Relaxed structures from a DFT study of these cases:
- MoO2Cl2 adsorbed on a full inhibitor layer of acetic acid (bound by AcOH + OH* → C2H3O2* + H2O; 5.7 per nm²) on wurtzite CoO(0001) with 5.7 bridging OH per nm² (a model of cobalt's native oxide)
- the reaction [C2H3O2]* + MoO2Cl2 → Cl* + [C2H3O2]MoO2Cl* at a full inhibitor layer of acetic acid (bound by AcOH + OH* → C2H3O2* + H2O; 5.7 per nm²) on wurtzite CoO(0001) with 5.7 bridging OH per nm² (a model of cobalt's native oxide)
- the reaction MoO2Cl2 → MoO2Cl* + Cl* at a full inhibitor layer of acetic acid (bound by AcOH + OH* → C2H3O2* + H2O; 5.7 per nm²) on wurtzite CoO(0001) with 5.7 bridging OH per nm² (a model of cobalt's native oxide)
- MoO2Cl2 adsorbed on a full inhibitor layer of acetic acid (bound by AcOH + OH* → C2H3O2* + H2O; 5.7 per nm²), less one molecule per cell, on wurtzite CoO(0001) with 5.7 bridging OH per nm² (a model of cobalt's native oxide)
- the reaction O-H* + MoO2Cl2 → O-MoO2Cl* + HCl at a full inhibitor layer of acetic acid (bound by AcOH + OH* → C2H3O2* + H2O; 5.7 per nm²), less one molecule per cell, on wurtzite CoO(0001) with 5.7 bridging OH per nm² (a model of cobalt's native oxide)
- the reaction [C2H3O2]* + MoO2Cl2 → Cl* + [C2H3O2]MoO2Cl* at a full inhibitor layer of acetic acid (bound by AcOH + OH* → C2H3O2* + H2O; 5.7 per nm²), less one molecule per cell, on wurtzite CoO(0001) with 5.7 bridging OH per nm² (a model of cobalt's native oxide)

They can include metastable forms and reference structures, such as a clean host or a free molecule. Learned potentials proposed many of the starting structures, and made any amorphous part.

A slab (C14Co48H30O63), relaxed in r2SCAN+rVV10 with the first 40 atoms held:
155
Lattice="12.7368 0 0 -6.3684 11.0304 0 0 0 25" pbc="T T F"
H 1.754 0.906 6.001
H 8.122 0.905 6.001
H 0.161 3.662 6
H 6.529 3.664 6.001
H -1.429 6.42 6.001
H 4.937 6.42 6.001
H -3.023 9.176 6.001
H 3.343 9.177 6.001
O 1.616 0.841 6.953
O 7.983 0.842 6.953
O 4.662 0.851 7.036
O 11.029 0.853 7.035
O 0.023 3.599 6.952
O 3.07 3.609 7.035
O 6.391 3.6 6.953
O 9.437 3.61 7.036
O -1.568 6.356 6.953
O 1.477 6.366 7.035
O 4.799 6.357 6.953
O 7.845 6.368 7.035
O -3.161 9.113 6.953
O -0.115 9.124 7.035
O 3.206 9.114 6.953
O 6.253 9.125 7.036
Co -0.131 1.685 7.573
Co 6.237 1.686 7.574
Co -1.722 4.443 7.574
Co 4.645 4.444 7.574
Co -3.314 7.199 7.574
Co 3.053 7.201 7.574
Co -4.906 9.958 7.574
Co 1.461 9.959 7.574
Co 3.227 1.888 7.74
Co 9.595 1.89 7.74
Co 1.635 4.645 7.739
Co 8.002 4.647 7.74
Co 0.044 7.403 7.741
Co 6.411 7.405 7.739
Co -1.549 10.16 7.74
Co 4.818 10.162 7.739
O -0.056 1.842 9.537
O 6.342 1.777 9.52
O -1.673 4.592 9.535
O 4.724 4.607 9.536
O 3.126 7.342 9.54
O -3.239 7.357 9.531
O -4.754 10.143 9.522
O 1.596 10.093 9.514
O 3.184 1.849 9.696
O 9.54 1.846 9.695
O 1.581 4.56 9.698
O 7.897 4.584 9.668
O -0.022 7.312 9.674
O 6.291 7.351 9.677
O -1.63 10.076 9.683
O 4.77 10.146 9.681
Co 1.537 0.941 10.212
Co 7.928 0.882 10.215
Co 6.283 3.62 10.173
Co -0.086 3.678 10.201
Co -1.67 6.423 10.21
Co 0.012 9.185 10.238
Co 3.167 9.175 10.209
Co 6.398 9.228 10.235
Co 4.775 0.898 10.321
Co 9.494 3.697 10.341
Co 1.576 6.416 10.335
Co 4.684 6.418 10.265
Co 7.916 6.446 10.27
Co -3.241 9.161 10.282
Co 11.133 0.951 10.38
Co 3.196 3.688 10.377
O 6.298 3.431 12.077
O 3.296 9.157 12.147
O 7.996 0.768 12.153
O 1.528 0.966 12.158
O -0.104 3.699 12.15
O -1.605 6.433 12.152
O 4.685 6.403 12.232
O 7.867 6.442 12.209
O -3.198 9.084 12.246
O 0.051 9.191 12.176
O 6.458 9.256 12.171
O 4.727 0.832 12.28
O 9.387 3.722 12.302
O 1.535 6.396 12.303
O 11.081 0.951 12.362
O 3.242 3.702 12.362
Co 6.408 1.666 12.826
Co -1.678 4.616 12.818
Co 6.273 7.411 12.791
Co 1.691 9.997 12.843
Co -4.7 10.174 12.846
Co 3.149 1.814 12.882
Co -0.026 1.894 12.891
Co 9.435 1.857 12.912
Co 1.536 4.527 12.864
Co 4.905 4.577 12.915
Co 7.729 4.591 12.869
Co -3.22 7.246 12.88
Co -0.049 7.374 12.875
Co 3.134 7.366 12.885
Co -1.575 10.009 12.861
Co 4.849 10.098 12.873
O 6.338 4.878 14.225
O 6.735 1.55 14.742
O -1.984 4.796 14.744
O -3.318 6.612 14.744
O 6.185 7.768 14.723
O 3.039 1.389 14.784
O 8.955 1.933 14.808
O 0.082 2.282 14.802
O 1.238 4.219 14.763
H 6.35 5.672 14.776
O -0.382 7.643 14.789
O 2.889 7.7 14.798
O -1.508 9.596 14.773
O 1.901 9.726 14.77
O 5.174 9.779 14.786
O -4.459 10.468 14.763
C 2.501 0.394 15.344
C 7.836 1.688 15.345
C 0.577 3.313 15.345
C -2.77 5.612 15.298
C -1.003 8.593 15.348
C 5.794 8.818 15.318
C 2.423 8.732 15.356
C 9.644 5.353 16.745
C 2.539 0.348 16.846
C 7.792 1.571 16.843
C 0.398 3.47 16.829
H 9.315 4.318 16.847
C -1.202 8.507 16.837
C 6.097 8.894 16.787
H 7.167 8.738 16.923
C 2.505 8.81 16.855
H -2.244 8.232 17.016
H 7.284 0.644 17.108
H 0.181 4.513 17.055
H 8.877 6.034 17.106
H 3.23 9.585 17.112
H 1.54 0.585 17.221
H 3.254 1.068 17.236
H 7.196 2.395 17.242
H -0.393 2.819 17.194
H 5.803 9.857 17.198
H -3.581 10.372 17.178
H 8.792 1.592 17.269
H 1.34 3.215 17.321
H -2.185 5.464 17.341
H -0.554 7.753 17.278
H 2.813 7.859 17.281
H 5.574 8.088 17.305
H 1.543 9.118 17.264
H -1.035 9.482 17.294
